Relaxed structures: Pm-3m ZrIr3(100) on Pm-3m Ti3AlN(100)

1 cell of ZrIr3(100) on 1 of Ti3AlN(100), with [001] along [010]; the film is strained by +4.2% and +4.2% in the plane and −3.2% along its normal. The learned potential PET-MAD placed the film on the substrate, for up to three pairs of terminations. DFT then relaxed up to 6 Å on each side of the interface, with the rest of the substrate held and the rest of the film rigid, and the same atoms of each slab alone.

The interface (3 Al, 9 Ir, 3 N, 9 Ti and 3 Zr atoms), relaxed in r2SCAN+rVV10:
27
Lattice="4.1096 0 0 0 4.1096 0 0 0 34.56" pbc="T T F"
N 2.054 2.054 6.535
Ti 2.051 0 6.871
Ti 4.106 2.057 6.868
Al 4.108 0.002 8.727
Ti 2.052 2.058 8.735
Ti 2.054 0.001 10.784
N 2.051 2.055 10.786
Ti 4.105 2.052 10.784
Al 4.107 0 12.829
Ti 2.053 2.053 12.829
Ti 2.053 0 14.853
N 2.052 2.055 14.891
Ti 4.107 2.054 14.854
Al 4.108 0.001 16.916
Ti 2.053 2.055 16.926
Ir 2.053 0 18.452
Ir 4.108 2.055 18.452
Ir 4.108 0.001 20.395
Zr 2.053 2.055 20.469
Ir 2.053 0.001 22.323
Ir 4.107 2.055 22.323
Ir 4.109 0 24.245
Zr 2.05 2.057 24.199
Ir 0.002 2.056 26.179
Ir 2.06 4.108 26.179
Zr 2.056 2.057 28.015
Ir 0.005 4.106 27.969

The strained slab of Pm-3m ZrIr3(100) alone (9 Ir and 3 Zr atoms), relaxed in r2SCAN+rVV10:
12
Lattice="4.1096 0 0 0 4.1096 0 0 0 22.4" pbc="T T F"
Ir 2.05 0.004 6.531
Ir 4.107 2.054 6.531
Ir 4.106 0.001 8.252
Zr 2.051 2.057 8.303
Ir 2.051 0.002 10.244
Ir 4.105 2.056 10.243
Ir 4.107 0.001 12.106
Zr 2.048 2.057 12.061
Ir 4.109 2.056 14.04
Ir 2.057 4.109 14.041
Ir 0.003 4.107 15.831
Zr 2.054 2.058 15.877

The interface (3 Al, 9 Ir, 3 N, 9 Ti and 3 Zr atoms), relaxed in r2SCAN+rVV10:
27
Lattice="4.1096 0 0 0 4.1096 0 0 0 35.84" pbc="T T F"
Al 0.002 0.002 7.127
Ti 2.052 2.057 7.063
Ti 2.056 0 9.083
N 2.056 2.055 9.07
Ti 4.109 2.054 9.081
Al 0.002 0.001 11.141
Ti 2.057 2.056 11.121
Ti 2.058 0.003 13.191
Ti 0.003 2.058 13.182
N 2.057 2.057 13.165
Ti 2.058 2.059 15.228
Al 0.003 0.004 15.258
N 2.059 2.06 17.247
Ti 2.058 0.005 17.501
Ti 0.004 2.06 17.527
Ir 0.004 0.005 19.154
Ir 2.058 2.06 19.316
Ir 2.059 0.005 21.203
Zr 0.004 2.061 21.24
Ir 0.004 0.006 23.109
Ir 2.058 2.06 23.118
Ir 2.06 0.005 25.022
Zr 0.001 2.062 24.976
Ir 0.011 0.003 26.956
Ir 2.062 2.061 26.956
Ir 2.066 0.002 28.746
Zr 0.007 2.062 28.792
